Relaxed crystal structures

Li2SrMg2Si2 (R-3m), relaxed in r2SCAN:
{"group": "R-3m", "cell": {"a": 4.517, "c": 25.098}, "sites": [["Li", "6c", 0, 0, 0.4242], ["Sr", "3a", 0, 0, 0], ["Mg", "6c", 0, 0, 0.1346], ["Si", "6c", 0, 0, 0.2448]]}

Li4SrSi2 (R-3m), relaxed in r2SCAN:
{"group": "R-3m", "cell": {"a": 4.449, "c": 24.683}, "sites": [["Li", "6c", 0, 0, 0.4365], ["Sr", "3a", 0, 0, 0], ["Li", "6c", 0, 0, 0.138], ["Si", "6c", 0, 0, 0.2453]]}

Li5SrIr2 (P4/mmm), relaxed in r2SCAN:
{"group": "P4/mmm", "cell": {"a": 4.396, "c": 6.548}, "sites": [["Sr", "1a", 0, 0, 0], ["Ir", "1c", 0.5, 0.5, 0], ["Ir", "1b", 0, 0, 0.5], ["Li", "1d", 0.5, 0.5, 0.5], ["Li", "4i", 0, 0.5, 0.2907]]}

LiSrFe4P4 (P4/mmm), relaxed in r2SCAN:
{"group": "P4/mmm", "cell": {"a": 3.785, "c": 10.471}, "sites": [["Sr", "1a", 0, 0, 0], ["Li", "1d", 0.5, 0.5, 0.5], ["Fe", "4i", 0, 0.5, 0.2824], ["P", "2h", 0.5, 0.5, 0.1715], ["P", "2g", 0, 0, 0.3923]]}

LiSrFe4P4 (P4/mmm), relaxed in PBEsol:
{"group": "P4/mmm", "cell": {"a": 3.741, "c": 10.069}, "sites": [["Sr", "1a", 0, 0, 0], ["Li", "1d", 0.5, 0.5, 0.5], ["Fe", "4i", 0, 0.5, 0.2799], ["P", "2h", 0.5, 0.5, 0.1715], ["P", "2g", 0, 0, 0.3882]]}

Li2SrNi2P2 (R-3m), relaxed in r2SCAN:
{"group": "R-3m", "cell": {"a": 3.87, "c": 25.368}, "sites": [["Ni", "6c", 0, 0, 0.4243], ["Sr", "3a", 0, 0, 0], ["Li", "6c", 0, 0, 0.1401], ["P", "6c", 0, 0, 0.2443]]}

Li2SrNi2Si2 (R-3m), relaxed in r2SCAN:
{"group": "R-3m", "cell": {"a": 3.94, "c": 26.56}, "sites": [["Ni", "6c", 0, 0, 0.4243], ["Sr", "3a", 0, 0, 0], ["Li", "6c", 0, 0, 0.1408], ["Si", "6c", 0, 0, 0.245]]}

Li5SrSi2 (R-3m), relaxed in r2SCAN:
{"group": "R-3m", "cell": {"a": 4.476, "c": 25.166}, "sites": [["Li", "6c", 0, 0, 0.4046], ["Sr", "3a", 0, 0, 0], ["Li", "6c", 0, 0, 0.1319], ["Li", "3b", 0, 0, 0.5], ["Si", "6c", 0, 0, 0.2433]]}

LiSrCo4P4 (P4/mmm), relaxed in r2SCAN:
{"group": "P4/mmm", "cell": {"a": 3.698, "c": 10.475}, "sites": [["Sr", "1a", 0, 0, 0], ["Li", "1d", 0.5, 0.5, 0.5], ["Co", "4i", 0, 0.5, 0.2827], ["P", "2h", 0.5, 0.5, 0.1702], ["P", "2g", 0, 0, 0.3924]]}

LiSrCo4P4 (P4/mmm), relaxed in PBEsol:
{"group": "P4/mmm", "cell": {"a": 3.659, "c": 10.423}, "sites": [["Sr", "1a", 0, 0, 0], ["Li", "1d", 0.5, 0.5, 0.5], ["Co", "4i", 0, 0.5, 0.2807], ["P", "2h", 0.5, 0.5, 0.166], ["P", "2g", 0, 0, 0.3936]]}

Li3SrCo2P3 (P4mm), relaxed in r2SCAN:
{"group": "P4mm", "cell": {"a": 3.921, "c": 8.811}, "sites": [["Sr", "1a", 0, 0, 0], ["P", "1b", 0.5, 0.5, 0.2156], ["Co", "2c", 0.5, 0, 0.3306], ["P", "1a", 0, 0, 0.46], ["Li", "1b", 0.5, 0.5, 0.5118], ["Li", "2c", 0.5, 0, 0.684], ["P", "1b", 0.5, 0.5, 0.8272]]}

LiSrCo4Si4 (P4/mmm), relaxed in r2SCAN:
{"group": "P4/mmm", "cell": {"a": 3.824, "c": 10.327}, "sites": [["Sr", "1a", 0, 0, 0], ["Li", "1d", 0.5, 0.5, 0.5], ["Co", "4i", 0, 0.5, 0.2728], ["Si", "2h", 0.5, 0.5, 0.1662], ["Si", "2g", 0, 0, 0.385]]}

Li3SrNiP2 (R3m), relaxed in r2SCAN:
{"group": "R3m", "cell": {"a": 4.042, "c": 24.172}, "sites": [["Sr", "3a", 0, 0, 0], ["Ni", "3a", 0, 0, 0.4285], ["Li", "3a", 0, 0, 0.5646], ["Li", "3a", 0, 0, 0.1434], ["Li", "3a", 0, 0, 0.8666], ["P", "3a", 0, 0, 0.2481], ["P", "3a", 0, 0, 0.7592]]}

LiSrFe4Si4 (P4/mmm), relaxed in r2SCAN:
{"group": "P4/mmm", "cell": {"a": 3.763, "c": 10.945}, "sites": [["Sr", "1a", 0, 0, 0], ["Li", "1d", 0.5, 0.5, 0.5], ["Fe", "4i", 0, 0.5, 0.2656], ["Si", "2h", 0.5, 0.5, 0.1419], ["Si", "2g", 0, 0, 0.3933]]}

LiSrNi4P4 (P4/mmm), relaxed in r2SCAN:
{"group": "P4/mmm", "cell": {"a": 3.793, "c": 10.275}, "sites": [["Sr", "1a", 0, 0, 0], ["Li", "1d", 0.5, 0.5, 0.5], ["Ni", "4i", 0, 0.5, 0.2819], ["P", "2h", 0.5, 0.5, 0.166], ["P", "2g", 0, 0, 0.3935]]}
